Relaxed surfaces of NbTlSe3 (Pnma)

Miller indices refer to the conventional cell with roughly a = 9.6 Å, b = 3.6 Å, c = 14.8 Å. A slab's termination, or an adsorbate's site, needn't be the most stable one. Unless it was free, the lattice is the bulk crystal's, which may come from another functional.

A (001) slab (4 Nb, 12 Se and 4 Tl atoms), relaxed in r2SCAN+rVV10 with the first 8 atoms held:
20
Lattice="3.6303 0 0 0 9.553 0 0 0 28.7165" pbc="T T F"
Nb 2.723 3.214 11.77
Se 0.908 5.03 12.17
Tl 0.908 9.31 13.167
Se 2.723 2.289 13.954
Se 2.723 7.066 14.763
Tl 0.908 4.534 15.549
Se 0.908 0.253 16.546
Nb 2.723 7.991 16.947
Se 0.908 7.259 7.348
Tl 2.723 0.035 8.358
Se 2.723 4.477 9.155
Nb 0.908 6.287 9.491
Se 0.908 1.728 10.671
Se 2.723 7.754 10.67
Se 2.723 2.977 18.047
Se 0.908 6.504 18.045
Nb 0.908 1.511 19.226
Se 2.723 9.254 19.562
Tl 2.723 4.811 20.359
Se 0.908 2.482 21.369

A (001) slab (4 Nb, 12 Se and 4 Tl atoms), relaxed in r2SCAN+rVV10 with the first 8 atoms held:
20
Lattice="3.6303 0 0 0 9.553 0 0 0 29.5367" pbc="T T F"
Tl 0.908 4.534 12.273
Se 0.908 0.253 13.27
Nb 2.723 7.991 13.671
Se 2.723 3.043 14.763
Se 0.908 6.51 14.774
Nb 0.908 1.562 15.866
Se 2.723 9.3 16.267
Tl 2.723 5.019 17.264
Se 0.908 1.818 7.391
Nb 2.723 3.197 8.613
Se 0.908 4.99 8.774
Tl 0.908 9.39 9.865
Se 2.723 2.218 10.764
Se 2.723 7.078 11.484
Se 0.908 2.475 18.053
Se 0.908 7.335 18.772
Tl 2.723 0.163 19.672
Se 2.723 4.563 20.763
Nb 0.908 6.356 20.923
Se 2.723 7.735 22.146

A (102) slab (8 Nb, 24 Se and 8 Tl atoms), relaxed in r2SCAN+rVV10 with the first 18 atoms held:
40
Lattice="3.6303 0 0 0 24.1343 0 0 0 24.8637" pbc="T T F"
Se 2.723 4.312 10.592
Tl 2.723 13.784 10.605
Se 0.908 21.722 10.577
Nb 2.723 23.568 10.608
Se 0.908 16.535 10.713
Se 0.908 7.571 10.854
Se 0.908 1.116 11.4
Se 2.723 10.691 11.377
Tl 2.723 19.021 11.637
Tl 0.908 5.114 13.227
Se 0.908 13.443 13.486
Se 2.723 23.018 13.463
Se 2.723 16.563 14.009
Se 2.723 7.599 14.151
Nb 0.908 0.566 14.255
Se 2.723 2.412 14.287
Tl 0.908 10.351 14.259
Se 0.908 19.823 14.272
Se 2.723 15.625 7.462
Se 0.908 5.954 7.621
Tl 0.908 21.691 7.634
Se 2.723 8.999 8.187
Se 2.723 0.038 8.306
Se 0.908 12.292 8.436
Nb 0.908 17.096 8.438
Se 2.723 18.977 8.357
Tl 0.908 3.043 8.539
Nb 2.723 6.429 9.401
Nb 0.908 10.251 9.573
Nb 2.723 13.883 15.291
Nb 0.908 17.705 15.463
Tl 2.723 21.092 16.325
Nb 2.723 7.038 16.426
Se 2.723 11.842 16.428
Se 0.908 5.157 16.507
Se 0.908 24.096 16.558
Se 0.908 15.135 16.676
Tl 2.723 2.443 17.23
Se 2.723 18.18 17.242
Se 0.908 8.509 17.402

A (101) slab (8 Nb, 24 Se and 8 Tl atoms), relaxed in r2SCAN+rVV10 with the first 28 atoms held:
40
Lattice="3.6303 0 0 0 17.5695 0 0 0 33.9355" pbc="T T F"
Se 2.723 9.905 11.932
Nb 2.723 7.014 12.245
Se 0.908 1.395 12.357
Se 2.723 4.678 12.656
Se 0.908 12.891 13.262
Se 2.723 16.174 13.561
Nb 0.908 10.555 13.673
Se 0.908 7.665 13.986
Nb 0.908 17.498 14.867
Tl 0.908 4.559 15.407
Se 2.723 1.659 15.51
Se 2.723 10.435 15.516
Tl 2.723 13.608 15.815
Se 0.908 16.167 16.831
Se 2.723 6.596 17.105
Tl 0.908 9.156 18.121
Se 0.908 3.535 18.426
Se 0.908 12.329 18.42
Tl 2.723 0.635 18.528
Nb 2.723 5.266 19.069
Se 2.723 15.099 19.949
Nb 2.723 12.208 20.262
Se 0.908 6.589 20.374
Se 2.723 9.872 20.674
Se 0.908 0.516 21.279
Se 2.723 3.799 21.579
Nb 0.908 15.75 21.691
Se 0.908 12.859 22.004
Tl 0.908 16.914 7.846
Se 2.723 1.374 9.074
Tl 0.908 4.147 10.289
Se 0.908 7.182 10.406
Se 0.908 15.829 10.525
Nb 2.723 0.035 11.094
Nb 0.908 5.159 22.842
Se 2.723 6.935 23.411
Se 2.723 15.581 23.529
Tl 2.723 1.048 23.647
Se 0.908 3.82 24.861
Tl 2.723 5.85 26.09

A (103) slab (12 Nb, 36 Se and 12 Tl atoms), relaxed in r2SCAN+rVV10 with the first 42 atoms held:
60
Lattice="3.6303 0 0 0 32.2298 0 0 0 32.5511" pbc="T T F"
Tl 0.908 5.173 11.761
Tl 0.908 10.51 11.827
Tl 2.723 21.719 11.983
Se 2.723 7.785 12.219
Nb 2.723 14.224 12.166
Se 2.723 31.319 13.122
Se 2.723 2.708 13.292
Se 2.723 18.818 13.302
Se 0.908 15.655 13.353
Nb 0.908 0.887 13.596
Se 2.723 12.402 13.685
Se 0.908 28.323 14.495
Nb 2.723 7.608 14.585
Se 2.723 25.07 14.827
Se 0.908 5.786 14.888
Se 0.908 21.906 14.878
Se 0.908 9.405 15.059
Se 0.908 0.71 15.961
Nb 0.908 26.501 16.014
Tl 0.908 13.668 16.131
Tl 0.908 19.005 16.198
Tl 2.723 3.321 16.42
Tl 2.723 30.214 16.353
Nb 2.723 22.718 16.537
Se 2.723 16.279 16.59
Se 2.723 7.584 17.492
Se 2.723 11.203 17.663
Se 0.908 24.149 17.724
Se 2.723 27.313 17.673
Nb 0.908 9.382 17.966
Se 2.723 20.896 18.056
Se 0.908 4.587 18.866
Nb 2.723 16.102 18.955
Se 2.723 1.335 19.198
Se 0.908 30.401 19.249
Se 0.908 14.281 19.259
Se 0.908 17.9 19.43
Se 0.908 9.205 20.332
Nb 0.908 2.766 20.385
Tl 0.908 27.499 20.569
Tl 2.723 6.479 20.724
Tl 2.723 11.816 20.791
Tl 0.908 29.249 7.721
Se 2.723 31.61 7.826
Se 0.908 19.95 10.133
Nb 2.723 31.428 10.21
Se 0.908 13.433 10.507
Se 2.723 16.618 10.472
Se 0.908 29.606 10.595
Se 0.908 0.985 10.702
Nb 0.908 18.092 11.587
Nb 2.723 31.127 20.964
Se 2.723 16.004 21.85
Se 2.723 3.556 22.044
Se 2.723 19.613 21.956
Se 0.908 0.371 22.079
Nb 0.908 17.791 22.341
Se 2.723 29.269 22.418
Se 0.908 17.609 24.725
Tl 2.723 19.97 24.831
